Relaxed structures from a DFT study of an O vacancy holding one H in amorphous In-Ga oxide (In:Ga = 2:1)

They can include metastable forms and reference structures, such as a clean host or a free molecule. Learned potentials proposed many of the starting structures, and made any amorphous part.

A periodic cell (Ga24HIn48O107, charge +1), relaxed in HSE06:
180
Lattice="13.1454 0 0 0 13.1454 0 0 0 13.1454" pbc="T T T"
Ga 4.667 2.626 0.138
In 7.484 0.855 0.164
Ga 10.691 2.643 0.239
O 11.846 5.971 0.293
O 9.688 8.188 0.535
O 3.278 11.636 0.565
In 12.042 12.697 0.611
O 4.502 6.509 0.737
O 11.253 10.7 0.692
O 7.144 5.38 0.831
O 2.259 8.676 0.754
O 5.867 12.661 0.824
O 8.892 12.684 0.836
O 1.443 5.714 0.867
O 7.257 9.738 0.862
O 0.602 0.88 0.996
O 3.752 1.047 1.024
O 8.953 2.255 1.009
In 7.772 7.379 1.028
O 6.24 2.304 1.135
O 3.329 3.582 1.067
In 9.155 10.638 1.059
In 5.376 10.722 1.31
In 13.045 4.491 1.456
O 0.903 10.87 1.741
In 10.838 6.886 1.86
Ga 12.446 9.866 1.913
In 2.252 12.952 1.905
O 11.432 3.078 1.963
O 12.746 8.033 2.008
In 7.82 3.797 2.068
In 5.331 0.879 2.532
O 4.369 9.376 2.454
O 11.386 0.045 2.587
In 9.207 0.672 2.62
O 9.289 5.495 2.574
In 5.235 5.981 2.589
In 2.336 9.533 2.728
Ga 2.857 3.612 2.796
O 6.807 7.419 2.809
In 12.829 1.648 2.871
O 1.037 3.354 3.022
O 9.29 11.33 3.049
O 12.159 5.58 3.142
O 6.176 4.266 3.247
O 9.993 8.099 3.338
O 3.869 12.752 3.545
O 7.125 0.691 3.566
O 8.941 2.751 3.638
O 3.538 5.114 3.585
O 11.872 10.255 3.608
O 6.168 11.035 3.643
O 1.245 0.406 3.667
O 3.973 2.354 3.733
Ga 0.241 6.896 3.695
In 10.53 4.111 3.755
O 1.835 7.878 3.829
Ga 10.891 11.824 4.04
In 5.71 8.865 4.077
In 8.562 6.914 4.295
O 1.568 10.611 4.486
O 11.975 2.603 4.608
O 4.757 7.089 4.63
In 8.042 10.94 4.621
O 9.668 0.238 4.71
Ga 10.877 8.981 4.708
Ga 4.711 11.565 4.704
In 5.15 3.759 4.942
O 1.197 5.707 4.875
Ga 0.82 12.21 4.89
Ga 2.934 6.484 4.965
O 7.647 8.84 4.965
O 12.441 7.83 5.09
In 8.032 1.637 5.206
In 3.218 1.131 5.257
In 0.397 3.879 5.267
O 4.3 9.915 5.311
O 12.206 12.485 5.33
O 9.851 5.294 5.382
O 7.198 5.886 5.411
O 10.124 10.597 5.452
In 1.054 9.013 5.717
In 11.178 1.111 5.96
O 6.854 3.129 6.076
O 9.932 7.983 6.106
O 1.864 2.728 6.199
O 4.114 5.217 6.214
O 4.503 12.65 6.229
Ga 5.673 6.452 6.266
O 1.818 13.01 6.294
In 11.354 6.478 6.435
O 2.523 7.725 6.434
O 4.482 2.328 6.541
O 7.384 10.924 6.579
O 9.593 2.436 6.75
In 8.214 4.591 6.743
O 12.318 4.703 6.756
O 12.68 9.911 6.999
O 5.813 8.095 7.149
In 8.294 9.032 7.062
O 7.403 0.773 7.195
In 3.949 9.09 7.21
In 10.989 11.091 7.312
O 12.343 1.871 7.504
O 2.162 10.387 7.468
Ga 3.133 12.02 7.488
In 3.152 3.923 7.558
O 10.377 13.024 7.637
Ga 5.997 2.116 7.725
In 1.09 1.321 7.784
O 6.423 5.547 7.8
In 6.298 12.114 7.794
Ga 9.064 1.113 8.028
In 11.246 3.552 8.152
O 4.557 11.027 8.307
O 9.542 4.847 8.357
O 11.328 6.969 8.532
Ga 0.658 10.017 8.476
O 9.528 10.18 8.454
O 8.231 7.639 8.665
O 2.47 0.029 8.809
O 7.218 3.11 8.841
O 2.123 5.332 8.892
O 5.403 0.729 9.004
O 2.052 2.685 8.99
O 4.607 3.344 8.98
Ga 9.614 6.558 9.027
Ga 5.994 4.505 9.227
In 6.141 7.558 9.165
O 3.922 8.345 9.239
O 0.712 8.357 9.245
O 9.848 1.961 9.511
O 12.948 11.217 9.513
O 7.568 12.168 9.541
O 12.472 3.979 9.807
In 2.347 7.162 9.788
Ga 1.166 4.104 9.892
Ga 12.328 7.599 9.943
O 6.275 9.461 9.997
Ga 8.988 11.049 9.983
In 3.682 1.721 10.088
In 4.35 10.283 10.322
O 0.034 1.053 10.428
O 5.753 5.935 10.361
Ga 6.349 0.131 10.544
In 1.286 12.456 10.469
In 11.16 0.699 10.551
In 8.384 3.066 10.737
O 10.496 11.905 10.681
O 11.04 8.659 10.785
O 9.885 6.332 10.931
O 2.418 10.705 10.872
O 0.025 6.399 11.049
O 7.715 1.118 11.315
H 9.252 5.693 11.295
O 5.218 11.998 11.335
In 11.93 10.481 11.355
O 1.932 3.678 11.516
O 2.543 0.631 11.613
In 11.779 4.873 11.603
O 8.812 9.989 11.555
O 5.003 1.404 11.777
O 2.782 7.009 11.807
Ga 9.531 8.176 11.792
In 6.829 9.388 11.935
O 10.088 3.689 11.957
In 6.676 5.011 12.025
O 7.702 7.47 12.046
In 0.903 1.932 12.23
O 4.819 4.086 12.153
O 0.128 11.901 12.237
O 0.093 9.159 12.335
O 11.127 1.004 12.621
O 4.807 9.399 12.56
Ga 4.2 13.001 12.659
O 12.637 3.338 12.848
In 3.065 5.096 12.775
In 1.688 10.437 12.83
In 0.52 7.309 13.087
Ga 3.774 7.978 13.134

A periodic cell (Ga24HIn48O107, charge +1), relaxed in r2SCAN:
180
Lattice="13.1454 0 0 0 13.1454 0 0 0 13.1454" pbc="T T T"
Ga 3.811 8.016 0.002
In 7.594 0.76 0.104
Ga 4.691 2.608 0.116
Ga 10.745 2.644 0.172
O 11.885 6.068 0.318
O 9.717 8.229 0.515
O 3.321 11.665 0.473
O 4.698 6.494 0.584
In 11.946 12.723 0.552
O 7.262 5.137 0.673
O 11.343 10.678 0.727
O 9.124 12.611 0.682
O 5.895 12.735 0.731
O 2.299 8.659 0.801
O 7.222 9.94 0.908
O 0.576 0.874 1.009
O 3.714 1.132 0.998
O 9.042 2.127 0.979
O 6.288 2.278 1.037
O 1.461 5.779 1.019
O 3.645 3.784 1.137
In 8.047 7.035 1.147
In 9.219 10.533 1.057
In 13.026 4.505 1.446
In 5.411 10.886 1.527
O 1.022 10.909 1.777
O 11.441 3.078 1.949
In 10.961 7.032 1.912
In 2.233 12.914 1.879
In 7.769 3.618 1.999
Ga 12.548 9.947 1.982
O 12.851 8.11 2.058
O 4.444 9.276 2.38
In 5.32 0.892 2.479
O 9.299 5.681 2.483
O 11.446 0.038 2.595
In 9.275 0.581 2.554
In 5.227 5.947 2.617
Ga 2.903 3.554 2.782
O 6.828 7.344 2.761
In 2.425 9.546 2.782
In 12.877 1.651 2.89
O 1.094 3.33 2.916
O 9.313 11.374 3.036
O 12.187 5.617 3.147
O 3.997 12.407 3.124
O 6.158 4.196 3.191
O 7.18 0.669 3.389
O 10.03 8.228 3.351
O 8.953 2.795 3.582
In 10.552 4.136 3.69
O 3.574 5.024 3.665
Ga 0.315 6.889 3.728
O 11.954 10.323 3.676
O 6.204 11.004 3.684
O 1.359 0.434 3.767
O 3.964 2.239 3.762
O 1.906 7.882 3.882
In 5.75 8.798 4.06
Ga 10.91 11.858 4.078
In 8.625 6.929 4.329
O 1.616 10.662 4.536
O 12.008 2.645 4.601
O 4.791 7.026 4.635
In 8.083 10.883 4.632
Ga 4.638 11.53 4.634
O 9.71 0.254 4.692
Ga 10.95 9.029 4.757
In 5.111 3.761 4.931
O 1.238 5.682 4.89
O 7.669 8.785 4.956
Ga 0.803 12.231 4.978
In 8.03 1.575 5.089
Ga 2.973 6.47 5.053
O 12.487 7.84 5.105
O 9.905 5.319 5.316
O 4.287 9.86 5.255
In 3.029 1.249 5.386
In 0.385 3.892 5.404
O 7.23 5.824 5.396
O 12.18 12.538 5.398
O 10.135 10.639 5.486
In 1.089 9.033 5.747
O 6.806 3.034 5.929
In 11.142 1.192 5.998
O 4.272 12.706 6.026
O 9.96 7.997 6.091
O 1.869 2.79 6.327
O 4.148 5.229 6.301
Ga 5.755 6.343 6.354
In 11.362 6.502 6.48
O 2.538 7.707 6.498
O 1.658 13.046 6.453
O 9.511 2.496 6.619
O 7.368 10.794 6.585
O 4.434 2.372 6.691
In 8.274 4.464 6.675
O 12.35 4.766 6.863
O 7.378 0.594 6.968
O 12.657 9.97 6.964
In 8.369 9 7.103
O 5.824 8.004 7.173
In 3.986 9.092 7.199
In 11.001 11.24 7.353
Ga 6.062 1.963 7.539
O 12.344 2.015 7.456
O 2.167 10.388 7.468
Ga 3.111 12.041 7.452
O 10.333 0.047 7.814
In 3.314 3.976 7.777
O 6.563 5.293 7.817
In 6.422 12.021 7.866
In 1.011 1.359 8.002
Ga 8.888 1.38 8.053
O 4.585 11.046 8.213
In 11.266 3.619 8.275
O 9.553 4.868 8.333
O 11.309 6.995 8.547
Ga 0.628 10.051 8.454
O 9.569 10.218 8.463
O 7.462 2.675 8.556
O 8.234 7.629 8.696
O 2.572 0.049 8.844
O 5.45 0.689 8.931
O 2.171 5.379 9
O 2.098 2.754 9.089
Ga 9.607 6.527 9.147
In 6.163 7.659 9.216
O 0.708 8.388 9.21
O 4.735 3.434 9.339
O 3.962 8.408 9.258
Ga 6.355 4.397 9.4
O 9.939 2.164 9.488
O 12.909 11.282 9.461
O 7.639 12.193 9.598
In 2.357 7.251 9.819
O 12.477 4.014 9.925
Ga 12.33 7.619 9.941
In 3.702 1.599 10.011
Ga 1.158 4.194 9.995
O 6.368 9.563 10.037
Ga 9.012 10.999 10.033
O 0.058 1.032 10.165
In 11.141 0.657 10.287
O 5.651 6.001 10.281
In 4.388 10.324 10.317
Ga 6.404 0.207 10.507
In 1.314 12.431 10.458
In 8.387 3.259 10.728
O 11.114 8.736 10.784
O 2.408 10.671 10.804
O 10.477 11.911 10.76
O 9.894 6.405 10.973
H 4.64 3.906 11.063
O 0.059 6.431 11.061
O 5.191 12.104 11.245
O 7.727 1.243 11.279
In 11.973 10.511 11.377
O 2.483 0.661 11.616
O 1.884 3.673 11.621
In 11.575 5.048 11.602
O 8.836 9.877 11.555
O 4.974 1.477 11.748
Ga 9.6 8.099 11.752
O 2.777 7.002 11.856
O 9.983 3.731 12.029
O 4.724 4.144 12.021
In 6.824 9.436 12.061
In 0.723 1.892 12.167
In 6.199 5.754 12.219
O 7.532 7.456 12.236
O 0.166 11.942 12.238
O 0.179 9.193 12.321
O 11.365 1.098 12.422
O 4.745 9.393 12.41
Ga 4.197 13.037 12.619
O 12.58 3.441 12.806
In 2.887 5.095 12.819
In 1.764 10.445 12.822
In 0.548 7.348 13.1

A periodic cell (Ga24HIn48O107, charge +1), relaxed in HSE06:
180
Lattice="13.1454 0 0 0 13.1454 0 0 0 13.1454" pbc="T T T"
In 7.552 0.795 0.111
Ga 4.671 2.621 0.119
Ga 10.714 2.646 0.185
O 11.85 6.047 0.318
O 9.701 8.225 0.522
O 3.308 11.688 0.477
O 4.683 6.502 0.598
In 12.024 12.715 0.579
O 7.282 5.127 0.661
O 11.322 10.705 0.732
O 9.018 12.62 0.717
O 5.869 12.75 0.741
O 2.314 8.662 0.788
O 7.219 9.982 0.895
O 0.602 0.885 1.003
O 3.712 1.144 1.018
O 9.014 2.144 0.996
O 6.262 2.298 1.045
O 1.421 5.785 0.974
O 3.607 3.785 1.124
In 9.208 10.565 1.067
In 8.045 7.02 1.158
In 13.008 4.505 1.433
In 5.445 10.917 1.581
O 1.015 10.898 1.773
In 10.949 7.029 1.912
In 2.255 12.926 1.882
O 11.43 3.088 1.951
In 7.738 3.621 2.013
O 12.826 8.106 2.036
Ga 12.535 9.94 1.956
O 4.436 9.349 2.436
In 9.268 0.582 2.531
In 5.311 0.913 2.484
O 9.291 5.705 2.493
O 11.454 0.051 2.573
In 5.208 5.974 2.637
Ga 2.896 3.567 2.782
O 6.81 7.355 2.75
In 2.406 9.532 2.762
In 12.884 1.665 2.881
O 1.09 3.333 2.869
O 9.312 11.356 3.047
O 12.182 5.621 3.136
O 4.022 12.428 3.138
O 6.135 4.226 3.196
O 7.179 0.726 3.358
O 10.027 8.209 3.36
O 8.933 2.852 3.589
O 1.362 0.434 3.741
In 10.551 4.143 3.691
O 3.559 5.04 3.656
Ga 0.303 6.876 3.742
O 11.948 10.315 3.652
O 6.227 11.015 3.716
O 3.956 2.261 3.782
O 1.883 7.878 3.867
Ga 10.917 11.862 4.05
In 5.742 8.795 4.086
In 8.621 6.922 4.333
O 1.619 10.658 4.531
O 9.727 0.286 4.63
O 12.032 2.66 4.595
O 4.783 7.025 4.635
In 8.101 10.837 4.643
Ga 4.644 11.533 4.641
Ga 10.957 9.024 4.738
In 5.123 3.759 4.936
O 1.233 5.669 4.895
Ga 2.967 6.471 5.047
O 7.662 8.761 4.966
Ga 0.82 12.242 4.959
In 8.041 1.579 5.066
O 12.488 7.838 5.115
O 9.911 5.326 5.317
O 4.334 9.874 5.3
O 12.194 12.547 5.348
In 3.051 1.261 5.406
In 0.384 3.894 5.444
O 7.244 5.827 5.423
O 10.151 10.634 5.465
In 1.08 9.045 5.735
O 6.819 3.025 5.926
In 11.156 1.189 5.965
O 4.261 12.707 6.027
O 9.977 8.004 6.088
O 1.878 2.793 6.332
O 4.154 5.211 6.296
Ga 5.763 6.312 6.382
O 1.669 13.061 6.436
In 11.352 6.498 6.487
O 2.525 7.726 6.473
O 9.519 2.482 6.592
O 7.417 10.758 6.606
O 4.454 2.377 6.705
In 8.287 4.443 6.672
O 7.342 0.55 6.89
O 12.329 4.761 6.871
O 12.673 9.992 6.973
In 8.414 8.983 7.118
O 5.772 7.957 7.204
In 3.971 9.086 7.209
In 10.992 11.226 7.321
O 12.356 1.992 7.447
Ga 6.096 1.933 7.522
O 2.175 10.395 7.475
Ga 3.116 12.044 7.457
O 10.295 0.012 7.657
In 3.349 3.971 7.795
O 6.564 5.216 7.816
In 6.434 11.998 7.839
Ga 8.918 1.321 8.004
In 1.028 1.37 7.986
O 4.596 11.055 8.217
In 11.275 3.587 8.28
O 9.561 4.84 8.336
O 11.284 6.998 8.546
Ga 0.642 10.048 8.461
O 9.605 10.203 8.467
O 7.525 2.533 8.557
O 8.218 7.598 8.672
O 2.555 0.057 8.837
O 5.45 0.681 8.93
O 2.181 5.376 9
O 2.112 2.748 9.086
Ga 9.592 6.502 9.152
In 6.156 7.69 9.231
O 0.702 8.38 9.219
O 3.941 8.427 9.264
O 4.736 3.447 9.369
O 9.985 2.098 9.461
Ga 6.347 4.431 9.45
O 12.961 11.274 9.492
O 7.656 12.178 9.563
In 2.356 7.248 9.807
O 12.482 4.038 9.909
Ga 12.311 7.615 9.935
In 3.727 1.593 10.011
Ga 1.163 4.185 9.98
Ga 9.032 10.994 10.025
O 6.358 9.566 10.057
O 0.052 1.049 10.242
O 5.68 6.037 10.301
In 4.393 10.338 10.326
In 11.148 0.691 10.428
Ga 6.429 0.182 10.476
In 1.326 12.451 10.474
In 8.386 3.204 10.649
O 10.502 11.911 10.73
O 11.132 8.749 10.8
O 2.429 10.703 10.83
O 9.893 6.423 10.974
H 4.634 3.919 11.074
O 0.015 6.44 11.078
O 5.205 12.119 11.244
O 7.714 1.224 11.286
In 12 10.521 11.36
O 8.826 9.863 11.531
O 2.499 0.678 11.607
O 1.872 3.694 11.617
In 11.562 5.028 11.602
O 4.96 1.494 11.768
O 2.785 6.983 11.83
Ga 9.62 8.113 11.764
O 9.986 3.677 11.968
O 4.717 4.166 12.026
In 6.822 9.428 12.075
In 0.775 1.917 12.184
O 0.176 11.939 12.242
In 6.177 5.772 12.252
O 7.503 7.458 12.276
O 0.173 9.214 12.364
O 4.746 9.369 12.384
O 11.29 1.058 12.511
Ga 4.216 13.044 12.631
O 12.566 3.414 12.804
In 2.869 5.102 12.817
In 1.776 10.449 12.828
In 0.502 7.351 13.093
Ga 3.798 8.005 13.107

A periodic cell (Ga24HIn48O107, charge +1), relaxed in r2SCAN:
180
Lattice="13.1454 0 0 0 13.1454 0 0 0 13.1454" pbc="T T T"
Ga 3.743 8.001 0.022
Ga 4.799 2.615 0.085
In 7.781 0.333 0.161
Ga 10.656 2.607 0.196
O 11.867 6.109 0.246
O 9.719 8.161 0.405
O 9.358 12.16 0.401
O 3.329 11.646 0.547
In 11.528 12.609 0.476
O 4.536 6.496 0.668
O 2.244 8.666 0.794
O 11.412 10.502 0.801
O 1.446 5.688 0.88
O 7.308 9.736 0.919
O 0.563 0.895 0.979
O 3.816 1.045 0.984
O 9.119 1.704 1.016
O 6.897 5.267 1.016
O 6.075 12.617 0.963
O 6.347 2.187 1.064
O 3.582 3.669 1.093
In 7.999 7.087 1.177
H 9.284 4.132 1.277
In 9.326 10.255 1.332
In 5.428 10.709 1.297
In 12.977 4.511 1.391
O 1.07 10.922 1.809
O 11.415 3.065 1.924
In 7.74 3.535 1.95
In 10.984 7.143 1.853
In 2.223 12.978 1.885
O 12.891 8.102 2.088
Ga 12.628 9.959 2.062
O 4.431 9.28 2.367
In 5.373 0.856 2.52
O 11.371 0.038 2.617
In 5.355 5.868 2.61
O 9.338 6.031 2.615
In 9.246 0.675 2.825
In 12.838 1.638 2.8
Ga 2.884 3.615 2.756
O 6.812 7.42 2.831
In 2.448 9.56 2.788
O 1.058 3.377 2.936
O 12.153 5.628 3.092
O 9.98 8.635 3.091
O 9.248 11.577 3.059
O 6.296 4.145 3.398
O 3.845 12.745 3.51
In 10.456 4.209 3.588
O 3.6 5.107 3.573
O 6.124 11.063 3.63
O 1.245 0.432 3.718
O 7.126 0.684 3.708
O 3.955 2.334 3.701
O 8.949 2.743 3.664
Ga 0.314 6.906 3.652
O 12.014 10.403 3.725
O 1.918 7.888 3.863
In 5.724 8.87 4.044
Ga 10.914 11.896 4.114
In 8.596 7.131 4.295
O 11.961 2.643 4.522
O 1.605 10.635 4.529
In 7.988 11.136 4.637
O 4.783 7.093 4.66
Ga 10.917 9.097 4.659
Ga 4.668 11.574 4.7
O 1.227 5.708 4.832
O 9.659 0.25 4.904
O 7.663 8.993 4.915
Ga 0.811 12.215 4.933
In 5.098 3.72 4.992
Ga 2.972 6.49 4.97
O 12.444 7.857 5
In 3.139 1.132 5.23
In 0.387 3.879 5.203
O 4.243 9.896 5.245
In 7.993 1.772 5.303
O 9.868 5.29 5.318
O 12.208 12.525 5.443
O 7.253 6.067 5.475
O 10.114 10.661 5.453
In 1.086 8.998 5.716
In 11.23 1.224 5.927
O 9.922 7.993 5.914
O 1.833 2.73 6.183
O 4.088 5.232 6.232
O 4.475 12.646 6.228
O 6.83 3.238 6.312
Ga 5.66 6.49 6.291
In 11.377 6.495 6.341
O 1.779 13.014 6.364
O 4.46 2.297 6.516
O 2.545 7.707 6.479
O 7.358 11.016 6.588
O 12.36 4.734 6.73
In 8.23 4.758 6.738
O 9.607 2.438 6.76
In 8.274 9.079 7
O 12.676 9.859 6.97
O 5.865 8.185 7.109
In 3.965 9.131 7.204
O 7.407 0.849 7.274
In 11.04 11.114 7.312
O 12.339 1.951 7.481
In 3.052 3.952 7.542
O 2.172 10.408 7.472
Ga 3.138 12.048 7.513
Ga 5.928 2.195 7.814
In 6.274 12.175 7.835
In 1.038 1.302 7.888
O 6.347 5.601 7.874
O 10.521 13.028 7.917
Ga 9.106 1.072 7.999
In 11.229 3.613 8.117
O 4.561 11.035 8.342
O 9.511 4.846 8.372
O 11.337 6.965 8.421
Ga 0.659 10.006 8.446
O 9.514 10.182 8.371
O 8.266 7.614 8.546
O 2.534 0.068 8.855
O 4.594 3.35 8.902
O 2.098 5.342 8.942
O 5.391 0.761 9.013
O 1.973 2.767 9.003
Ga 9.644 6.563 9.068
In 6.201 7.618 9.123
O 0.762 8.336 9.17
O 3.984 8.357 9.236
O 7.144 3.223 9.257
Ga 5.878 4.582 9.338
O 12.925 11.236 9.442
O 9.891 1.931 9.462
O 7.546 12.159 9.6
In 2.399 7.186 9.777
Ga 12.392 7.522 9.83
O 12.336 3.98 9.852
Ga 1.029 4.196 9.956
Ga 8.935 10.939 9.954
In 3.551 1.787 10.106
O 6.337 9.462 10.077
In 11.227 0.464 10.185
O 0.071 0.99 10.153
O 5.681 6.048 10.384
In 4.406 10.268 10.38
In 1.301 12.397 10.464
Ga 6.284 0.171 10.582
In 8.514 2.853 10.72
O 11.185 8.633 10.682
O 10.445 11.785 10.704
O 9.871 6.35 10.894
O 2.438 10.683 10.884
O 0.07 6.3 10.956
O 8.824 9.682 11.347
In 11.973 10.424 11.329
O 7.661 1.091 11.414
O 5.185 12.03 11.395
O 1.809 3.564 11.533
O 2.429 0.626 11.647
In 11.494 5.012 11.562
O 4.926 1.426 11.696
Ga 9.689 8.043 11.673
O 2.771 6.962 11.827
O 9.825 3.672 12.017
O 4.807 4.072 12.004
In 6.899 9.273 12.049
In 0.56 1.827 12.176
O 0.225 9.129 12.211
O 0.043 11.92 12.242
O 7.465 7.277 12.282
O 11.353 1.105 12.351
In 5.985 5.745 12.391
O 4.807 9.373 12.537
Ga 4.038 13.047 12.573
In 2.927 4.959 12.721
O 12.446 3.459 12.755
In 1.687 10.47 12.866
In 0.591 7.288 12.988

A periodic cell (Ga24HIn48O107, charge +1), relaxed in HSE06:
180
Lattice="13.1454 0 0 0 13.1454 0 0 0 13.1454" pbc="T T T"
Ga 4.777 2.612 0.103
In 7.806 0.267 0.17
Ga 10.633 2.595 0.211
O 11.844 6.107 0.232
O 9.343 12.074 0.336
O 9.695 8.143 0.396
In 11.454 12.567 0.464
O 3.318 11.664 0.553
O 4.511 6.501 0.672
O 1.405 5.691 0.847
O 2.252 8.673 0.788
O 11.39 10.482 0.824
O 7.3 9.758 0.893
O 0.63 0.966 0.982
O 3.85 1.02 0.993
O 9.119 1.637 1.026
O 6.853 5.268 1.04
O 6.12 12.598 1.015
O 6.312 2.212 1.105
O 3.494 3.621 1.074
In 7.988 7.052 1.178
In 5.41 10.7 1.237
H 9.224 4.088 1.281
In 12.952 4.516 1.385
In 9.31 10.232 1.358
In 10.969 7.143 1.837
O 1.068 10.909 1.81
O 11.399 3.071 1.929
In 2.24 13.009 1.877
In 7.69 3.545 1.986
O 12.864 8.093 2.088
Ga 12.628 9.95 2.054
O 4.427 9.368 2.415
In 5.403 0.838 2.525
O 11.37 0.045 2.585
In 5.345 5.907 2.623
O 9.33 6.045 2.61
In 12.842 1.641 2.782
Ga 2.869 3.645 2.764
O 6.806 7.45 2.822
In 2.438 9.56 2.776
In 9.248 0.709 2.863
O 1.041 3.401 2.944
O 12.131 5.632 3.077
O 9.961 8.641 3.073
O 9.247 11.599 3.058
O 6.285 4.201 3.434
O 3.573 5.166 3.524
In 10.456 4.212 3.591
Ga 0.294 6.911 3.645
O 3.878 12.797 3.564
O 1.251 0.427 3.68
O 7.14 0.739 3.727
O 3.943 2.384 3.724
O 8.948 2.765 3.685
O 12.007 10.395 3.712
O 6.156 11.086 3.685
O 1.893 7.902 3.847
In 5.721 8.9 4.056
Ga 10.931 11.905 4.088
In 8.579 7.144 4.28
O 11.988 2.629 4.521
O 1.605 10.634 4.525
Ga 10.909 9.098 4.634
In 8.012 11.12 4.65
O 4.776 7.117 4.655
Ga 4.698 11.591 4.727
O 1.217 5.716 4.813
O 9.687 0.268 4.904
Ga 2.959 6.509 4.936
O 7.657 8.992 4.93
Ga 0.843 12.231 4.912
In 5.118 3.712 5.009
O 12.432 7.861 4.999
In 3.191 1.142 5.235
In 0.403 3.881 5.189
In 8.028 1.777 5.33
O 9.861 5.294 5.307
O 4.272 9.921 5.283
O 10.128 10.668 5.434
O 12.236 12.535 5.396
O 7.253 6.101 5.483
In 1.07 9.006 5.696
In 11.271 1.21 5.93
O 9.917 7.996 5.887
O 1.858 2.759 6.194
O 4.091 5.223 6.205
O 6.867 3.235 6.323
Ga 5.646 6.497 6.28
In 11.361 6.496 6.323
O 4.509 12.647 6.267
O 1.82 13.041 6.334
O 2.53 7.729 6.448
O 4.5 2.296 6.518
O 7.401 11.012 6.608
O 12.348 4.739 6.689
In 8.22 4.79 6.727
O 9.659 2.412 6.778
In 8.288 9.069 7
O 12.693 9.881 6.974
O 5.824 8.166 7.129
In 3.946 9.13 7.21
O 7.437 0.842 7.291
In 11.034 11.097 7.291
O 12.37 1.948 7.487
O 2.187 10.427 7.48
Ga 3.162 12.054 7.526
In 3.076 3.965 7.551
In 1.082 1.33 7.845
Ga 5.962 2.185 7.825
In 6.292 12.158 7.839
O 6.339 5.586 7.859
O 10.557 13.007 7.879
Ga 9.149 1.042 7.992
In 11.245 3.62 8.077
O 9.526 4.853 8.328
O 11.322 6.979 8.395
Ga 0.679 10.006 8.443
O 9.53 10.167 8.362
O 4.574 11.041 8.368
O 8.251 7.6 8.524
O 2.52 0.076 8.847
O 4.611 3.345 8.896
O 2.09 5.336 8.936
O 5.412 0.754 9.022
O 1.998 2.763 9.007
Ga 9.637 6.559 9.054
In 6.187 7.605 9.121
O 0.761 8.334 9.169
O 3.951 8.357 9.237
O 7.155 3.21 9.282
Ga 5.903 4.572 9.329
O 9.875 1.86 9.493
O 12.978 11.228 9.466
O 7.54 12.119 9.614
O 12.324 4 9.82
In 2.386 7.176 9.769
Ga 12.384 7.513 9.803
Ga 1.02 4.182 9.941
Ga 8.954 10.921 9.948
In 3.573 1.771 10.089
O 6.297 9.417 10.108
In 11.238 0.463 10.243
O 0.063 0.999 10.217
O 5.726 6.026 10.384
In 4.4 10.266 10.39
In 1.304 12.417 10.479
Ga 6.286 0.141 10.588
In 8.509 2.791 10.738
O 11.214 8.642 10.679
O 10.47 11.764 10.68
O 0.038 6.303 10.947
O 9.887 6.363 10.876
O 2.454 10.718 10.921
O 8.809 9.633 11.3
In 12.017 10.425 11.299
O 7.638 1.059 11.45
O 5.179 12.03 11.418
O 1.762 3.586 11.535
O 2.439 0.639 11.634
In 11.483 4.994 11.556
O 4.912 1.438 11.697
Ga 9.733 8.05 11.668
O 2.762 6.944 11.809
O 9.811 3.646 12.011
O 4.774 4.08 12.036
In 6.908 9.23 12.051
In 0.566 1.847 12.194
O 0.226 9.134 12.237
O 7.42 7.246 12.318
O 0.027 11.918 12.261
O 11.326 1.085 12.388
In 5.948 5.737 12.409
O 4.809 9.363 12.555
Ga 4.016 13.059 12.557
In 2.895 4.947 12.726
O 12.415 3.454 12.76
In 1.681 10.478 12.88
In 0.561 7.28 12.962
Ga 3.72 7.987 13.137
